Relaxed surfaces of MgAl5Ir8Ge2K2 (I4/mmm)

Miller indices refer to the conventional cell with roughly a = 4.2 Å, c = 34.2 Å. A slab's termination, or an adsorbate's site, needn't be the most stable one. Unless it was free, the lattice is the bulk crystal's, which may come from another functional.

A (001) slab (5 Al, 2 Ge, 8 Ir, 2 K and 1 Mg atoms), relaxed in r2SCAN+rVV10:
18
Lattice="4.1946 0 0 0 4.1946 0 0 0 30.1828" pbc="T T F"
K 0 0 7.7
Ge 2.097 2.097 9.165
Ir 2.097 0 10.544
Ir 0 2.097 10.544
Al 0 0 11.961
Al 2.097 2.097 12.098
Ir 2.097 0 13.535
Ir 0 2.097 13.535
Al 0 0 15.091
Mg 2.097 2.097 15.091
Ir 2.097 0 16.648
Ir 0 2.097 16.648
Al 2.097 2.097 18.084
Al 0 0 18.222
Ir 2.097 0 19.639
Ir 0 2.097 19.639
Ge 2.097 2.097 21.018
K 0 0 22.483

A (101) slab (15 Al, 6 Ge, 24 Ir, 6 K and 3 Mg atoms), relaxed in r2SCAN+rVV10 with the first 18 atoms held:
54
Lattice="4.1946 0 0 -2.0973 17.4119 0 0 0 27.5651" pbc="T T F"
Ge 2.097 10.514 11.944
Ir 0 11.888 12.111
Al 2.097 13.429 12.298
Ir 0 14.857 12.471
Mg 2.097 16.401 12.658
Ir 2.097 0.534 12.846
Al 0 1.962 13.019
Ir 2.097 3.503 13.206
Ge 0 4.877 13.373
K 0 8.891 13.86
Ir 2.097 11.636 14.193
Al 0 13.043 14.364
Ir 2.097 14.604 14.553
Al 0 16.149 14.74
Ir 0 0.281 14.928
Al 2.097 1.842 15.117
Ir 0 3.25 15.288
K 2.097 5.995 15.621
Ge 2.097 11.648 7.534
Mg 2.097 17.023 7.863
Ir 0 12.704 8.031
Al 2.097 14.215 7.992
Ir 0 15.471 8.427
Al 0 2.313 8.69
Ir 2.097 0.973 8.785
Ge 0 4.941 8.888
Ir 2.097 3.776 9.084
K 0 9.573 9.296
Ir 2.097 12.197 10.053
Al 0 13.612 10.275
Ir 2.097 15.169 10.398
Al 0 16.665 10.596
Ir 0 0.741 10.761
Al 2.097 2.286 11.01
Ir 0 3.709 11.148
K 2.097 6.399 11.223
Ge 2.097 10.072 16.189
Ir 0 11.429 16.282
Al 2.097 12.998 16.45
Ir 0 14.379 16.603
Mg 2.097 15.887 16.832
Ir 0 17.408 16.972
Al 0 1.367 17.153
Ir 2.097 2.931 17.373
Ge 0 4.244 17.628
Ir 2.097 11.403 18.26
Al 0 12.675 18.65
Ir 2.097 14.17 18.738
K 0 8.981 18.804
Al 0 15.619 18.97
Ir 2.097 17.076 19.097
Ir 0 2.447 19.305
Al 2.097 1.125 19.376
K 2.097 4.509 20.521

A (100) slab (25 Al, 10 Ge, 40 Ir, 10 K and 5 Mg atoms), relaxed in r2SCAN+rVV10:
90
Lattice="4.1946 0 0 0 34.5702 0 0 0 23.9492" pbc="T T F"
K 0 10.781 6.936
K 0 23.79 6.936
Mg 0 0 7.157
Ge 0 5.428 7.51
Ge 0 29.142 7.51
Al 0 2.803 7.618
Al 0 31.767 7.618
Al 0 14.326 7.672
Al 0 17.285 7.714
Al 0 20.244 7.672
Ir 2.097 4.295 7.849
Ir 2.097 15.812 7.777
Ir 2.097 18.759 7.777
Ir 2.097 30.275 7.849
Ir 2.097 1.489 7.88
Ir 2.097 13.024 7.919
Ir 2.097 21.546 7.919
Ir 2.097 33.082 7.88
K 2.097 7.207 9.603
K 2.097 27.363 9.603
Ge 2.097 11.415 9.784
Ge 2.097 23.156 9.784
Al 2.097 0 9.865
Ir 0 1.49 9.868
Al 2.097 3.053 9.941
Ir 0 4.481 9.904
Ir 0 12.782 9.873
Al 2.097 14.364 9.921
Ir 0 15.759 9.915
Mg 2.097 17.285 9.857
Ir 0 18.811 9.915
Al 2.097 20.206 9.921
Ir 0 21.788 9.873
Ir 0 30.089 9.904
Al 2.097 31.517 9.941
Ir 0 33.08 9.868
Mg 0 0 11.975
Ir 2.097 1.516 11.975
Al 0 2.936 11.975
Ir 2.097 4.518 11.975
Ge 0 5.896 11.975
K 0 9.992 11.975
Ir 2.097 12.729 11.975
Al 0 14.146 11.975
Ir 2.097 15.766 11.975
Al 0 17.285 11.975
Ir 2.097 18.804 11.975
Al 0 20.424 11.975
Ir 2.097 21.841 11.975
K 0 24.578 11.975
Ge 0 28.675 11.975
Ir 2.097 30.052 11.975
Al 0 31.634 11.975
Ir 2.097 33.055 11.975
Al 2.097 3.053 14.008
Ir 0 4.481 14.046
Al 2.097 14.364 14.028
Ir 0 15.759 14.034
Ir 0 18.811 14.034
Al 2.097 20.206 14.028
Ir 0 30.089 14.046
Al 2.097 31.517 14.008
Al 2.097 0 14.084
Ir 0 1.49 14.081
Ir 0 12.782 14.076
Mg 2.097 17.285 14.092
Ir 0 21.788 14.076
Ir 0 33.08 14.081
Ge 2.097 11.415 14.166
Ge 2.097 23.156 14.166
K 2.097 7.207 14.346
K 2.097 27.363 14.346
Ir 2.097 13.024 16.03
Ir 2.097 21.546 16.03
Ir 2.097 1.489 16.07
Ir 2.097 4.295 16.1
Ir 2.097 30.275 16.1
Ir 2.097 33.082 16.07
Ir 2.097 15.812 16.172
Al 0 17.285 16.236
Ir 2.097 18.759 16.172
Al 0 2.803 16.331
Al 0 14.326 16.277
Al 0 20.244 16.277
Al 0 31.767 16.331
Ge 0 5.428 16.44
Ge 0 29.142 16.44
Mg 0 0 16.792
K 0 10.781 17.013
K 0 23.79 17.013

A (118) slab (25 Al, 10 Ge, 40 Ir, 10 K and 5 Mg atoms), relaxed in r2SCAN+rVV10 with the first 33 atoms held:
90
Lattice="5.932 0 0 2.966 20.965 0 0 0 27.4447" pbc="T T F"
Al 2.966 10.006 11.578
K 2.966 15.244 11.575
Al 5.932 10.117 11.653
Ir 1.483 7.981 11.986
Ir 4.449 7.981 11.986
Al 2.966 5.859 12.329
Mg 5.932 5.859 12.329
Ir 1.483 3.737 12.671
Ir 4.449 3.737 12.671
Al 5.932 1.601 13.004
Al 2.966 1.712 13.079
K 5.932 17.439 13.082
Ge 2.966 12.427 13.239
Ir 4.449 20.558 13.424
Ir 7.415 20.558 13.424
Ir 1.483 10.446 13.679
Ir 4.449 10.446 13.679
Ge 2.966 18.577 13.863
Al 5.932 8.328 14.023
K 5.932 13.565 14.021
Al 2.966 8.438 14.099
Ir 1.483 6.302 14.432
Ir 4.449 6.302 14.432
Mg 2.966 4.18 14.774
Al 5.932 4.18 14.774
Ir 1.483 2.058 15.116
Ir 4.449 2.058 15.116
Al 5.932 20.888 15.449
Al 5.932 0.033 15.525
K 2.966 15.76 15.527
Ge 5.932 10.748 15.685
Ir 4.449 18.879 15.869
Ir 7.415 18.879 15.869
K 5.932 12.853 5.996
Ge 2.966 14.338 7.408
K 2.966 0.207 7.863
Ir 1.383 7.178 7.95
Ir 4.549 7.178 7.95
Al 5.932 5.087 8.097
Al 2.966 5.256 8.064
Ir 1.534 3.162 8.618
Ir 4.398 3.162 8.618
Ge 5.932 1.252 8.906
Ir 4.591 13.599 8.935
Ir 7.273 13.599 8.935
Al 5.932 11.502 9.13
Al 2.966 11.689 9.234
Ir 1.484 9.62 9.514
Ir 4.448 9.62 9.514
Mg 2.966 7.56 9.887
Al 5.932 7.567 9.951
Ir 1.499 5.464 10.266
Ir 4.433 5.464 10.266
K 2.966 19.165 10.504
Al 2.966 3.318 10.625
Al 5.932 3.45 10.628
Ir 1.481 1.277 10.964
Ir 4.451 1.277 10.964
Ge 5.932 14.165 10.968
Ir 4.455 12.127 11.274
Ir 7.409 12.127 11.274
Ge 5.932 20.303 11.412
Ir 1.478 8.794 16.121
Ir 4.454 8.794 16.121
Ge 5.932 16.823 16.184
Al 2.966 6.612 16.468
Al 5.932 6.739 16.469
K 2.966 11.942 16.637
Ir 1.471 4.597 16.846
Ir 4.461 4.597 16.846
Al 2.966 2.465 17.227
Mg 5.932 2.479 17.217
Ir 1.491 0.308 17.641
Ir 4.441 0.308 17.641
Al 2.966 19.169 17.898
Al 5.932 19.298 18.047
Ir 4.503 17.228 18.149
Ir 7.361 17.228 18.149
Ge 2.966 8.867 18.163
Ir 1.438 6.968 18.463
Ir 4.494 6.968 18.463
Al 5.932 4.915 19.043
Al 2.966 5.066 19.055
Ir 1.544 2.972 19.246
Ir 4.388 2.972 19.246
K 5.932 9.926 19.21
Ge 2.966 15.771 19.169
Al 5.932 1.07 19.547
Mg 2.966 0.847 19.84
K 5.932 16.833 20.994

A (103) slab (15 Al, 6 Ge, 24 Ir, 6 K and 3 Mg atoms), relaxed in r2SCAN+rVV10 with the first 26 atoms held:
54
Lattice="4.1946 0 0 -2.0973 18.3946 0 0 0 29.9433" pbc="T T F"
Mg 2.097 15.525 12.252
Ir 2.097 10.536 12.667
K 2.097 4.718 12.782
Ir 0 16.987 12.784
Al 0 11.868 13.152
Al 2.097 18.339 13.276
Ir 2.097 13.346 13.69
Ir 2.097 1.403 13.807
Ge 2.097 8.518 14.165
Al 0 14.808 14.222
Ge 0 2.703 14.28
Ir 0 9.818 14.638
Ir 2.097 16.27 14.755
Al 2.097 11.277 15.169
Al 0 17.747 15.292
K 0 6.503 15.663
Ir 0 12.628 15.661
Ir 0 0.685 15.777
Mg 2.097 14.09 16.193
Ir 2.097 9.101 16.609
K 2.097 3.283 16.723
Ir 0 15.552 16.725
Al 0 10.433 17.094
Al 2.097 16.904 17.217
Ir 2.097 11.911 17.632
Ir 0 18.362 17.748
K 0 10.53 7.309
Ir 2.097 12.287 8.924
Al 0 13.586 9.154
Ir 2.097 14.941 9.769
Ge 2.097 10.166 10.148
Al 0 16.322 10.24
Ir 0 11.359 10.694
Ir 2.097 17.696 10.803
Al 2.097 0.765 11.257
Al 2.097 12.817 11.275
K 0 8.071 11.599
Ir 0 14.099 11.758
Ir 0 1.943 11.929
Al 0 13.326 18.146
Ge 0 1.187 18.277
Ge 2.097 7.333 18.446
Ir 0 8.511 18.578
Ir 2.097 14.758 18.67
Al 0 16.239 19.148
Al 2.097 9.872 19.283
Ir 0 11.206 19.506
Ir 2.097 17.549 19.701
Ir 0 14.012 20.522
Mg 2.097 12.373 20.648
K 2.097 1.575 20.952
Al 2.097 15.127 21.244
Ir 0 16.613 21.544
Ge 2.097 17.518 22.282

A (102) slab (30 Al, 12 Ge, 48 Ir, 12 K and 6 Mg atoms), relaxed in r2SCAN+rVV10 with the first 61 atoms held:
108
Lattice="4.1946 0 0 0 35.5735 0 0 0 30.9116" pbc="T T F"
Al 2.097 19.213 12.249
Ge 0 27.832 12.182
Al 2.097 1.556 12.28
Ir 2.097 11.39 12.508
Ir 2.097 29.177 12.508
Ir 0 2.934 12.614
Ir 0 20.721 12.614
Al 0 12.768 12.843
Ge 2.097 22.066 12.941
Al 0 30.685 12.874
Ir 2.097 14.296 13.214
Ir 2.097 32.083 13.214
K 2.097 5.621 13.267
Al 0 15.808 13.58
Mg 0 33.595 13.58
Ir 2.097 17.32 13.947
K 2.097 25.995 13.894
Ir 2.097 35.107 13.947
Ge 2.097 9.551 14.22
Al 0 0.932 14.287
Al 0 18.849 14.318
Ir 0 10.896 14.546
Ir 0 28.682 14.546
Ir 2.097 2.44 14.653
Ir 2.097 20.226 14.653
Al 2.097 12.404 14.912
Al 2.097 30.06 14.881
Ge 0 3.785 14.979
Ir 0 13.802 15.252
K 0 22.914 15.305
Ir 0 31.589 15.252
Mg 2.097 15.314 15.619
Al 2.097 33.101 15.619
K 0 7.714 15.933
Ir 0 16.826 15.986
Ir 0 34.612 15.986
Al 2.097 18.224 16.325
Ge 0 26.843 16.258
Al 2.097 0.567 16.356
Ir 2.097 10.401 16.585
Ir 2.097 28.188 16.585
Ir 0 1.945 16.691
Ir 0 19.732 16.691
Al 0 11.779 16.919
Ge 2.097 21.077 17.017
Al 0 29.696 16.951
K 2.097 4.632 17.343
Ir 2.097 13.307 17.29
Ir 2.097 31.094 17.29
Al 0 14.819 17.657
Mg 0 32.606 17.657
Ir 2.097 16.331 18.024
K 2.097 25.006 17.971
Ir 2.097 34.118 18.024
Ge 2.097 8.561 18.296
Al 0 17.859 18.394
Al 0 35.516 18.363
Ir 0 9.907 18.623
Ir 0 27.693 18.623
Ir 2.097 1.451 18.729
Ir 2.097 19.237 18.729
K 0 10.841 7.159
Ir 2.097 12.742 8.599
Al 0 14.059 8.679
Ir 2.097 15.468 9.146
K 2.097 27.878 9.287
Al 0 16.89 9.454
Ir 2.097 18.307 9.858
Ge 2.097 10.762 10.039
Al 0 19.786 10.137
Ir 0 12.004 10.458
K 0 23.525 10.527
Ir 2.097 21.024 10.68
Ir 0 29.849 10.658
Al 2.097 31.186 10.75
Al 2.097 13.523 10.874
Ir 0 14.849 11.216
Ir 0 32.665 11.176
Mg 2.097 16.35 11.54
Al 2.097 34.129 11.518
K 0 8.825 11.707
Ir 0 0.036 11.908
Ir 0 17.821 11.947
Al 2.097 29.112 18.907
Ge 0 2.723 19.123
Al 2.097 11.378 19.094
Ir 0 12.769 19.21
Ir 0 30.624 19.33
Al 2.097 32.08 19.68
K 0 21.725 19.792
Ir 0 15.75 19.944
Ir 0 33.551 20.046
Mg 2.097 14.111 20.148
Al 2.097 35.072 20.356
Al 2.097 16.914 20.571
Ir 2.097 27.369 20.623
Ir 0 18.433 20.709
Ge 0 26.177 20.657
Ir 0 0.863 20.759
Al 0 28.785 21.189
Ge 2.097 19.434 21.288
Ir 2.097 30.13 21.259
K 2.097 3.423 21.727
Ir 2.097 33.015 21.971
Mg 0 31.399 22.302
Al 0 34.208 22.561
Ir 2.097 0.142 22.695
Ge 0 1.131 23.325

A (213) slab (30 Al, 12 Ge, 48 Ir, 12 K and 6 Mg atoms), relaxed in r2SCAN+rVV10 with the first 41 atoms held:
108
Lattice="9.3794 0 0 -0.9379 17.5126 0 0 0 26.7237" pbc="T T F"
Al 2.814 15.763 11.288
Ir 1.876 2.892 11.483
Ir 7.503 14.231 11.538
Al 6.566 1.356 11.733
Ge 0 7.36 11.706
Ge 2.814 12.865 11.76
Ir 4.69 5.994 11.928
Ir 0.938 17.333 11.983
Al 0 4.463 12.178
Al 5.628 15.781 12.236
Ir 4.69 3.043 12.409
K 2.814 8.874 12.41
Ir 0.938 14.382 12.463
Mg 0 1.507 12.659
Ir 7.503 6.145 12.854
K 5.628 11.653 12.908
Ir 3.752 17.484 12.909
Al 2.814 4.745 13.082
Al 8.441 16.064 13.14
Ir 7.503 3.193 13.334
Ir 3.752 14.532 13.389
Al 2.814 1.658 13.584
Ge 5.628 7.662 13.557
Ge 8.441 13.166 13.612
Ir 7.503 0.122 13.834
Ir 0.938 6.296 13.78
Al 5.628 4.764 14.029
Al 1.876 16.083 14.087
Ir 0.938 3.344 14.26
K 8.441 9.176 14.261
Ir 6.566 14.683 14.315
Mg 5.628 1.808 14.51
Ir 3.752 6.446 14.705
Ir 0.938 0.273 14.76
K 1.876 11.954 14.759
Al 8.441 5.047 14.933
Al 4.69 16.366 14.991
Ir 3.752 3.495 15.186
Ir 0 14.834 15.241
Al 8.441 1.959 15.436
Ge 1.876 7.963 15.409
K 1.127 7.365 7.712
Ge 0.952 13.107 7.655
Ir 0.173 2.21 7.969
Ge 7.42 6.391 7.99
K 3.95 11.71 8.139
Al 4.499 0.829 8.225
Al 7.593 3.697 8.427
Ir 3.159 4.962 8.364
Ir -0.772 16.703 8.443
Mg 7.473 0.803 8.598
Ir 2.715 2.426 8.698
Al 3.615 15.313 8.716
Ir 8.52 14.082 8.767
Ir 5.659 5.385 9.153
Ir 1.819 16.926 9.17
Al 0.911 4.166 9.331
Al 6.541 15.54 9.355
Ir 5.688 2.542 9.588
Ge 6.629 12.858 9.64
Ir 1.88 13.962 9.691
Ge 3.761 6.91 9.786
Al 0.928 1.042 9.952
Ir 8.456 5.667 10.059
Ir 4.721 17.06 10.093
Al 3.784 4.037 10.416
K 6.554 8.547 10.378
Al 0.027 15.518 10.487
Ir 8.431 2.708 10.565
Ir 4.718 14.115 10.583
K 0.033 11.382 10.734
Mg 3.74 1.198 10.801
Ir 1.853 5.828 10.964
Ir 7.458 17.22 11.044
Al 6.587 4.424 11.254
Ir 3.75 0.454 15.647
Ir 6.519 6.568 15.591
Ge 4.692 13.501 15.555
Al 1.872 5.022 15.895
Al 7.5 16.461 15.89
Ir 6.56 3.62 16.168
Ir 2.82 15.04 16.215
K 4.648 9.536 16.324
Mg 1.813 2.154 16.367
Ir -0.031 6.752 16.566
Ir 6.533 0.676 16.687
Al 0.874 16.792 16.778
Al 4.672 5.13 16.86
K 7.5 12.369 16.911
Ir 5.627 15.284 17.039
Ir -0.099 3.832 17.063
Al 4.683 2.269 17.279
Ir 2.895 6.773 17.379
Ge 7.493 8.115 17.383
Ge 0.966 13.93 17.414
Ir 9.314 0.807 17.523
Al 7.415 5.417 17.732
Al 3.754 16.814 17.812
Ir 8.44 15.413 17.893
Ir 2.815 3.821 17.965
Ir 5.488 7.016 18.089
Ir 2.868 0.985 18.333
Mg 7.527 2.466 18.431
Al 1.079 5.539 18.446
Al 6.658 16.943 18.571
K 1.059 9.063 18.817
Ir 1.655 15.87 18.785
K 4.005 13.715 19.308

A (211) slab (30 Al, 12 Ge, 48 Ir, 12 K and 6 Mg atoms), relaxed in r2SCAN+rVV10 with the first 39 atoms held:
108
Lattice="9.3794 0 0 2.8138 17.3105 0 0 0 26.5796" pbc="T T F"
K 7.503 10.264 11.307
Ge 7.503 6.227 11.526
Ir 2.814 4.845 11.601
Al 7.503 3.295 11.685
Mg 7.503 0.305 11.848
Ir 2.814 1.858 11.763
Ir 5.628 16.062 11.932
Al 10.317 14.625 12.01
Ir 5.628 13.076 12.094
Ge 10.317 11.694 12.169
K 10.317 7.656 12.388
Ir 5.628 4.895 12.538
Al 0.938 3.48 12.615
Ir 5.628 1.909 12.7
Al 0.938 0.356 12.784
Ir 8.441 16.113 12.868
Ir 8.441 13.127 13.03
Al 3.752 14.542 12.954
K 3.752 10.366 13.18
Ge 3.752 6.328 13.399
Ir 8.441 4.946 13.474
Ir 8.441 1.96 13.636
Al 3.752 3.397 13.558
Mg 3.752 0.407 13.721
Ir 11.255 16.164 13.805
Al 6.566 14.727 13.883
Ge 6.566 11.795 14.042
Ir 11.255 13.177 13.967
K 6.566 7.758 14.261
Ir 1.876 4.997 14.411
Al 6.566 3.581 14.488
Ir 1.876 2.011 14.573
Al 6.566 0.457 14.657
Ir 4.69 16.214 14.742
Al 9.379 14.644 14.827
Ir 4.69 13.228 14.904
K 9.379 10.467 15.053
Ir 4.69 5.048 15.347
Ge 9.379 6.43 15.272
Ge 5.503 5.76 7.812
K 8.563 6.877 7.798
Mg 5.555 0.081 7.899
Ir 1.212 4.304 8.044
Ir 0.88 1.603 8.139
Al 5.495 3.07 8.086
Ir 3.697 15.912 8.303
Al 8.307 14.429 8.414
K 2.034 10.651 8.538
Ge 8.311 11.674 8.488
Ir 4.045 13.214 8.509
Al 8.455 3.187 8.83
Ir 3.7 4.648 8.81
Al 8.47 0.146 9.016
Ir 3.768 1.663 8.98
Ir 6.583 15.94 9.144
Al 11.273 14.412 9.161
Ir 6.516 12.942 9.306
Ge 1.832 6.096 9.648
Ir 6.605 4.676 9.702
Ir 6.598 1.697 9.81
Al 1.88 3.077 9.915
Mg 1.888 0.2 9.979
Ir 9.412 16.001 9.971
Ir 9.424 13.028 10.19
Al 4.695 14.644 10.232
Ge 4.65 11.591 10.307
K 4.685 7.609 10.377
Ir 9.341 4.762 10.632
Al 4.694 3.344 10.748
Al 4.697 0.248 10.872
Ir 9.358 1.777 10.866
Ir 2.792 16.043 11.032
Ir 2.781 13.049 11.123
Al 7.509 14.469 11.082
Al 9.371 3.461 15.447
Ir 4.749 2.015 15.513
Mg 9.397 0.514 15.607
Ir 7.561 16.32 15.676
Ir 7.496 13.279 15.829
Al 2.806 14.875 15.769
Ge 2.797 11.941 16.025
Al 2.827 3.565 16.21
Ir 7.462 5.051 16.337
K 2.8 7.833 16.363
Al 2.846 0.566 16.49
Ir 7.46 2.072 16.505
Al 5.645 14.856 16.534
Ir 10.273 16.379 16.666
Ir 10.27 13.415 16.843
Ir 1.04 5.06 17.106
K 5.656 10.633 17.209
Ir 1.003 2.123 17.437
Al 5.606 3.527 17.377
Ge 5.55 6.266 17.362
Ir 3.86 13.504 17.624
Ir 3.819 16.438 17.596
Al 8.415 15.042 17.7
Mg 5.646 0.643 17.883
Al 8.621 3.705 18.042
Ir 3.596 4.944 17.972
Ge 8.367 12.337 17.997
Al 8.621 0.662 18.237
Ir 3.607 2.225 18.154
Ir 6.417 16.416 18.326
Ir 6.411 13.701 18.449
Al 11.431 14.955 18.383
K 8.543 7.152 18.745
K 1.996 11.704 19.559

A (213) slab (30 Al, 12 Ge, 48 Ir, 12 K and 6 Mg atoms), relaxed in r2SCAN+rVV10 with the first 46 atoms held:
108
Lattice="9.3794 0 0 -0.9379 17.5126 0 0 0 27.4266" pbc="T T F"
Ir 1.876 5.844 11.483
K 0 11.351 11.537
Ir 7.503 17.183 11.538
Al 6.566 4.444 11.711
Al 2.814 15.763 11.769
Ir 1.876 2.892 11.963
Ir 7.503 14.231 12.018
Al 6.566 1.356 12.213
Ge 0 7.36 12.186
Ge 2.814 12.865 12.241
Ir 4.69 5.994 12.409
Ir 0.938 17.333 12.463
Al 0 4.463 12.658
Al 5.628 15.781 12.716
Ir 4.69 3.043 12.889
K 2.814 8.874 12.89
Ir 0.938 14.382 12.944
Mg 0 1.507 13.139
Ir 7.503 6.145 13.334
K 5.628 11.653 13.388
Ir 3.752 17.484 13.389
Al 2.814 4.745 13.562
Al 8.441 16.064 13.62
Ir 7.503 3.193 13.815
Ir 3.752 14.532 13.87
Ge 5.628 7.662 14.038
Al 2.814 1.658 14.065
Ge 8.441 13.166 14.092
Ir 7.503 0.122 14.315
Ir 0.938 6.296 14.26
Al 5.628 4.764 14.51
Al 1.876 16.083 14.568
Ir 0.938 3.344 14.741
K 8.441 9.176 14.742
Ir 6.566 14.683 14.795
Mg 5.628 1.808 14.991
Ir 0.938 0.273 15.241
Ir 3.752 6.446 15.186
K 1.876 11.954 15.24
Al 8.441 5.047 15.414
Al 4.69 16.366 15.472
Ir 3.752 3.495 15.666
Ir 0 14.834 15.721
Al 8.441 1.959 15.916
Ge 1.876 7.963 15.889
Ge 4.69 13.468 15.944
Ir 0.144 4.918 7.988
Al 4.537 3.753 8.17
Ge 7.548 6.261 8.265
Ir 0.17 2.243 8.421
Al 4.53 0.744 8.683
K 0.975 8.03 8.71
Ir 2.717 5.229 8.811
K 3.723 11.759 8.832
Al 7.543 3.674 8.888
Ir -0.773 16.717 8.925
Mg 7.497 0.789 9.05
Ir 2.776 2.351 9.132
Al 3.588 15.258 9.204
Ir 8.611 14.019 9.404
Ir 5.682 5.411 9.567
Ir 1.832 16.895 9.635
Al 6.604 15.503 9.84
Al 0.934 4.028 10.027
Ir 5.681 2.504 10.062
Ge 3.774 6.924 10.231
Ge 6.666 12.771 10.172
Ir 1.784 14.006 10.265
Al 0.931 1.038 10.407
Ir 8.469 5.671 10.559
Ir 4.748 17.045 10.564
Al 3.763 4.089 10.795
K 6.57 8.506 10.773
Ir 8.394 2.672 11.045
Ir 4.746 14.105 11.041
Al 0.01 15.589 10.993
Mg 3.74 1.189 11.276
Ir 3.768 0.459 16.127
Ir 6.517 6.567 16.133
Al 1.839 4.946 16.317
Al 7.494 16.417 16.409
Ir 6.522 3.615 16.658
Ir 2.853 15.036 16.682
Mg 1.854 2.132 16.852
Ir 0.032 6.74 17.069
Ir 6.529 0.642 17.15
Al 0.927 16.794 17.21
Al 4.664 5.323 17.307
K 7.541 12.205 17.263
K 4.522 9.106 17.369
Ir -0.056 3.756 17.514
Ir 5.581 15.204 17.593
Ge 7.599 8.106 17.703
Al 4.665 2.277 17.782
Ge 0.985 13.886 17.826
Ir 2.521 6.574 17.865
Ir -0.034 0.777 17.987
Al 7.578 5.342 18.041
Al 3.734 16.799 18.314
Ir 2.89 3.904 18.362
Ir 8.471 15.346 18.483
Ir 2.877 0.96 18.836
Mg 7.527 2.449 18.873
Al 6.676 16.987 19.028
Ir 1.564 15.857 19.238
Ge 6.668 14.344 19.603
K 3.563 13.435 19.829
K 0.83 5.343 20.398

A (211) slab (30 Al, 12 Ge, 48 Ir, 12 K and 6 Mg atoms), relaxed in r2SCAN+rVV10 with the first 40 atoms held:
108
Lattice="9.3794 0 0 2.8138 17.3105 0 0 0 26.6489" pbc="T T F"
K 4.69 7.555 11.376
Ir 9.379 4.794 11.526
Al 4.69 3.378 11.603
Ir 9.379 1.808 11.688
Al 4.69 0.254 11.773
Al 7.503 14.441 11.942
Ir 2.814 16.011 11.857
Ir 2.814 13.025 12.019
K 7.503 10.264 12.169
Ge 7.503 6.227 12.388
Al 7.503 3.295 12.547
Ir 2.814 4.845 12.463
Ir 2.814 1.858 12.625
Mg 7.503 0.305 12.709
Ir 5.628 16.062 12.793
Al 10.317 14.625 12.871
Ge 10.317 11.694 13.03
Ir 5.628 13.076 12.955
K 10.317 7.656 13.25
Ir 5.628 4.895 13.399
Al 0.938 3.48 13.476
Al 0.938 0.356 13.646
Ir 5.628 1.909 13.561
Ir 8.441 16.113 13.73
Al 3.752 14.542 13.815
Ir 8.441 13.127 13.892
K 3.752 10.366 14.042
Ir 8.441 4.946 14.336
Ge 3.752 6.328 14.261
Al 3.752 3.397 14.42
Ir 8.441 1.96 14.498
Mg 3.752 0.407 14.582
Al 6.566 14.727 14.744
Ir 11.255 16.164 14.667
Ir 11.255 13.177 14.829
Ge 6.566 11.795 14.904
K 6.566 7.758 15.123
Al 6.566 3.581 15.349
Ir 1.876 4.997 15.272
Ir 1.876 2.011 15.434
K 5.516 10.925 7.548
Al 2.657 3.114 8.024
Ir 7.642 4.306 7.976
Ir 7.666 1.587 8.099
Al 2.643 0.057 8.19
Ir 10.47 15.813 8.276
Ge 5.673 5.635 8.421
Al 5.46 14.349 8.371
Mg 5.611 0.069 8.544
Ir 10.474 13.095 8.45
Al 5.661 2.962 8.721
Ir 0.894 1.605 8.817
Ir 0.835 4.511 8.822
K 8.492 7.355 9.016
Al 8.474 14.507 9.049
Ir 3.693 15.915 8.993
Ge 8.527 11.767 9.058
Ir 3.65 12.999 9.288
Ir 3.804 4.609 9.595
Ir 3.801 1.652 9.755
Al 8.424 0.155 9.943
Al 8.433 3.163 9.888
Ir 6.614 15.959 9.925
K 1.904 10.19 9.998
Ir 6.622 12.989 10.07
Al 11.241 14.461 10.221
Ge 1.901 6.051 10.416
Ir 6.587 4.739 10.601
Al 1.885 3.141 10.659
Mg 1.861 0.204 10.821
Ir 6.512 1.706 10.752
Ir 9.323 16.012 10.917
Ge 4.715 11.625 11.049
Al 4.701 14.566 10.98
Ir 9.389 12.971 11.095
Al 6.556 0.465 15.554
Ir 4.706 16.252 15.566
Al 9.375 14.679 15.683
Ir 4.725 13.264 15.799
Ge 9.396 6.432 16.136
K 9.383 10.425 16.06
Al 9.344 3.384 16.232
Ir 4.638 5.014 16.229
Ir 4.641 2.023 16.44
Mg 9.36 0.526 16.47
Al 2.807 14.953 16.518
Ir 7.466 16.323 16.612
Ir 7.462 13.345 16.725
Ge 2.856 11.934 16.788
Ir 7.541 5.086 17.172
Ir 7.455 2.075 17.31
Al 2.788 3.652 17.263
Al 2.779 0.565 17.413
Ir 10.293 16.367 17.457
Ir 10.366 13.377 17.621
Al 5.611 14.836 17.605
K 2.649 7.406 17.822
Ir 10.029 4.831 17.946
Al 5.705 3.59 17.993
Ge 5.725 6.354 17.969
Ir 1.011 2.129 18.158
Al 8.567 14.954 18.342
Ir 3.81 16.426 18.305
Ir 3.466 13.741 18.398
Mg 5.656 0.624 18.514
K 5.508 11.144 18.583
Ge 8.56 12.271 18.628
K 8.336 3.364 20.34
